Relaxed point defects in GaAs (F-43m)

Each is one defect in a periodic cell, named by the atoms that it adds and removes. Nearby atoms may have rearranged, and its site needn't be the most stable one. Unless it was free, the lattice is the bulk crystal's, which may come from another functional.

One interstitial Cd atom (As27CdGa27, charge +2), relaxed in r2SCAN:
55
Lattice="-8.4997 0 8.4997 0 8.4997 8.4997 -8.4997 8.4997 0" pbc="T T T"
Ga -2.821 2.821 0.041
Ga -5.705 5.703 0.041
Ga -8.511 8.517 0.038
Ga -2.825 0.034 2.833
Ga -0.026 2.831 2.833
Ga -8.504 5.696 2.83
Ga -5.699 8.498 2.834
Ga -5.679 2.852 2.853
Ga -2.851 5.675 2.855
As -4.266 4.264 4.263
As -7.095 7.088 4.266
As -9.934 9.941 4.269
Ga -8.518 8.511 5.638
Ga -5.71 0.032 5.719
Ga -8.497 2.812 5.718
Ga -2.852 2.855 5.674
Ga -5.679 5.674 5.674
Ga -0.026 5.714 5.723
Ga -2.81 8.489 5.722
Ga -11.254 5.78 5.782
Ga -5.787 11.242 5.797
As -7.09 4.261 7.095
As -9.887 7.144 7.144
As -4.264 7.084 7.096
As -12.76 9.939 7.093
As -9.933 12.761 7.092
As -7.15 9.871 7.152
Ga -5.706 2.818 8.503
Ga -8.525 5.633 8.503
Ga -2.812 5.707 8.502
Ga -11.398 8.5 8.506
Ga -5.63 8.52 8.509
Ga -8.505 11.39 8.508
As -9.846 9.839 9.849
As -9.934 4.266 9.941
As -12.763 7.088 9.944
As -7.175 7.174 9.851
As -15.597 9.928 9.942
As -4.266 9.936 9.943
As -12.758 12.763 9.878
As -7.094 12.761 9.941
As -9.927 15.603 9.939
Ga -5.8 5.815 11.218
Ga -11.212 11.208 11.213
Ga -8.51 8.508 11.406
Cd -12.767 12.741 12.728
As -9.933 7.086 12.77
As -12.74 9.873 12.77
As -7.09 9.934 12.769
As -9.883 12.739 12.765
As -15.645 12.783 12.768
As -12.781 15.652 12.762
As -9.921 9.92 15.619
As -15.602 15.608 15.622
As -12.765 12.759 15.654

One interstitial Cd atom (As27CdGa27, atomic moments summing to 1.2 μB), relaxed in r2SCAN:
55
Lattice="-8.4997 0 8.4997 0 8.4997 8.4997 -8.4997 8.4997 0" pbc="T T T"
Ga -2.813 2.81 0.006
Ga -5.685 5.684 0.006
Ga -8.498 8.497 0
Ga -2.812 0.023 2.821
Ga -0.026 2.806 2.826
Ga -8.472 5.689 2.826
Ga -5.686 8.472 2.822
As -4.249 4.248 4.233
As -7.077 7.08 4.245
As -9.921 9.915 4.244
Ga -8.5 8.497 5.635
Ga -5.674 0.015 5.679
Ga -8.483 2.83 5.678
Ga -2.836 2.832 5.653
Ga -5.662 5.664 5.654
Ga -0.016 5.666 5.678
Ga -2.825 8.481 5.68
Ga -11.216 5.789 5.807
Ga -5.782 11.204 5.809
As -7.069 4.246 7.076
As -4.247 7.071 7.078
As -12.752 9.925 7.078
As -9.931 12.75 7.076
As -9.831 7.163 7.162
As -7.171 9.833 7.162
Ga -5.681 2.818 8.492
Ga -8.483 5.63 8.501
Ga -2.819 5.679 8.492
Ga -11.362 8.514 8.502
Ga -5.639 8.482 8.501
Ga -8.517 11.366 8.503
As -9.912 4.242 9.904
As -12.747 7.082 9.904
As -7.128 7.122 9.879
As -15.587 9.908 9.91
As -9.875 9.877 9.881
As -4.251 9.913 9.903
As -12.751 12.749 9.858
As -7.085 12.753 9.905
As -9.91 15.586 9.91
Ga -11.331 5.661 11.313
Ga -5.759 5.758 11.271
Ga -11.244 11.242 11.274
Ga -5.667 11.333 11.313
Ga -8.502 8.499 11.369
As -9.922 7.073 12.747
As -7.078 9.922 12.746
As -12.769 9.844 12.756
As -15.651 12.72 12.758
Cd -12.753 12.75 12.791
As -9.848 12.775 12.758
As -12.73 15.652 12.755
As -9.906 9.908 15.574
As -12.749 12.747 15.634
As -15.59 15.586 15.573

One interstitial Cd atom (As27CdGa27, charge -2), relaxed in r2SCAN:
55
Lattice="-8.4997 0 8.4997 0 8.4997 8.4997 -8.4997 8.4997 0" pbc="T T T"
Ga -2.815 0.022 2.808
Ga -0.036 2.812 2.819
Ga -8.459 5.682 2.819
Ga -5.681 8.473 2.809
As -4.25 4.247 4.209
As -7.071 7.082 4.221
As -9.926 9.913 4.221
Ga -2.84 2.827 5.643
Ga -8.475 2.858 5.65
Ga -5.66 5.667 5.644
Ga -8.498 8.498 5.619
Ga -5.652 0.021 5.654
Ga -0.025 5.637 5.653
Ga -2.847 8.475 5.654
Ga -11.197 5.827 5.88
Ga -5.799 11.169 5.88
As -7.064 4.249 7.073
As -4.248 7.071 7.078
As -12.752 9.926 7.079
As -9.938 12.745 7.074
As -9.778 7.215 7.197
As -7.222 9.784 7.198
Ga -5.663 2.84 8.492
Ga -8.454 5.648 8.516
Ga -2.838 5.658 8.491
Ga -5.658 8.449 8.517
Ga -11.342 8.547 8.519
Ga -8.547 11.348 8.518
As -9.908 4.244 9.87
As -12.747 7.088 9.868
As -7.094 7.081 9.934
As -15.592 9.91 9.881
As -9.912 9.92 9.936
As -4.251 9.906 9.866
As -7.087 12.75 9.87
As -12.752 12.751 9.869
As -9.905 15.583 9.882
Ga -11.33 5.665 11.282
Ga -5.667 11.326 11.282
Ga -5.721 5.716 11.358
Ga -8.503 8.499 11.355
Ga -11.285 11.287 11.362
As -9.925 7.068 12.735
As -7.075 9.925 12.734
As -12.803 9.828 12.765
As -15.666 12.674 12.776
As -9.833 12.824 12.774
As -12.695 15.668 12.764
Cd -12.752 12.752 12.886
As -9.909 9.914 15.533
As -15.587 15.579 15.533
As -12.749 12.747 15.629
Ga -8.498 8.495 16.964
Ga -11.312 11.31 16.983
Ga -14.184 14.183 16.984

One interstitial Cd atom (As64CdGa64, charge +1, atomic moments summing to 0.6 μB), relaxed in r2SCAN:
129
Lattice="-11.3329 0 11.3329 0 11.3329 11.3329 -11.3329 11.3329 0" pbc="T T T"
Ga -0.005 0.005 0.012
Ga -2.823 2.823 0.013
Ga -5.644 5.643 0.032
Ga -8.52 8.518 0.034
Ga -2.825 0.005 2.833
Ga -5.659 2.833 2.838
Ga -8.498 5.67 2.84
Ga -2.832 5.659 2.839
Ga -11.334 8.505 2.838
Ga -5.668 8.498 2.841
Ga -8.505 11.333 2.84
Ga -11.338 14.157 2.832
As -4.25 4.252 4.256
As -7.082 7.084 4.256
As -9.914 9.914 4.255
As -12.749 12.75 4.256
Ga -5.644 0.029 5.651
Ga -8.498 2.839 5.673
Ga -2.831 2.834 5.665
Ga -0.024 5.644 5.652
Ga -11.329 5.668 5.671
Ga -5.666 5.668 5.672
Ga -14.139 8.517 5.65
Ga -8.498 8.499 5.672
Ga -2.836 8.499 5.673
Ga -11.331 11.332 5.663
Ga -5.667 11.33 5.673
Ga -8.518 14.142 5.651
As -7.082 4.253 7.088
As -9.916 7.083 7.088
As -4.249 7.084 7.088
As -12.74 9.92 7.086
As -7.082 9.916 7.088
As -9.918 12.743 7.087
As -15.577 12.761 7.087
As -12.757 15.58 7.087
Ga -8.52 0.03 8.526
Ga -11.333 2.834 8.51
Ga -5.667 2.838 8.503
Ga -14.139 5.642 8.526
Ga -8.499 5.668 8.503
Ga -2.834 5.669 8.504
Ga -11.329 8.498 8.502
Ga -5.666 8.499 8.504
Ga -0.026 8.518 8.526
Ga -8.497 11.33 8.502
Ga -2.832 11.332 8.511
Ga -14.137 11.361 8.484
Ga -11.359 14.14 8.486
Ga -5.643 14.141 8.525
Ga -16.882 8.616 8.625
Ga -8.617 16.879 8.63
As -9.913 4.251 9.919
As -12.741 7.083 9.924
As -7.082 7.083 9.92
As -9.911 9.913 9.915
As -4.249 9.915 9.92
As -7.081 12.743 9.925
As -18.416 12.761 9.925
As -12.748 12.75 9.927
As -15.585 15.588 9.916
As -12.758 18.419 9.926
As -15.501 10.002 9.999
As -10.003 15.502 10.005
Ga -8.504 2.834 11.34
Ga -11.331 5.658 11.337
Ga -5.665 5.668 11.334
Ga -8.497 8.499 11.333
Ga -11.325 11.327 11.329
Ga -5.657 11.332 11.337
Ga -14.172 14.173 11.33
Ga -14.164 19.837 11.339
Ga -14.142 8.481 11.361
Ga -17.017 11.36 11.364
Ga -8.482 14.142 11.361
Ga -11.362 17.015 11.367
As -9.917 7.083 12.746
As -7.08 9.919 12.745
As -18.415 15.581 12.746
As -15.577 18.418 12.745
As -12.748 4.249 12.755
As -15.578 7.084 12.762
As -18.416 9.921 12.763
As -12.749 9.924 12.753
As -21.247 12.749 12.754
As -15.575 12.75 12.754
As -4.248 12.75 12.756
As -9.922 12.751 12.753
As -12.748 15.575 12.753
As -7.082 15.579 12.763
As -9.921 18.418 12.763
As -12.748 21.25 12.755
Ga -8.519 5.642 14.146
Ga -11.357 8.479 14.144
Ga -5.642 8.518 14.143
Ga -8.479 11.36 14.142
Ga -17.016 14.139 14.142
Ga -14.134 17.015 14.139
Ga -14.173 11.326 14.177
Ga -11.325 14.174 14.176
As -9.997 10.002 15.505
As -15.493 15.5 15.497
As -18.416 18.416 15.526
As -12.755 7.084 15.585
As -15.587 9.912 15.592
As -18.414 12.744 15.585
As -12.749 12.75 15.578
As -7.082 12.759 15.584
As -21.256 15.575 15.581
As -9.91 15.589 15.59
As -12.741 18.417 15.583
As -15.575 21.256 15.583
Ga -8.618 8.622 16.885
Ga -16.872 16.872 16.88
Ga -11.36 11.361 17.022
Ga -14.138 14.14 17.02
As -12.756 9.92 18.422
As -15.577 12.743 18.421
As -9.919 12.76 18.421
As -18.412 15.529 18.422
As -12.741 15.58 18.42
As -21.308 18.417 18.419
Cd -18.415 18.409 18.41
As -15.523 18.414 18.424
As -18.415 21.313 18.421
As -12.746 12.749 21.254
As -15.573 15.574 21.264
As -18.411 18.415 21.315
As -21.253 21.254 21.26
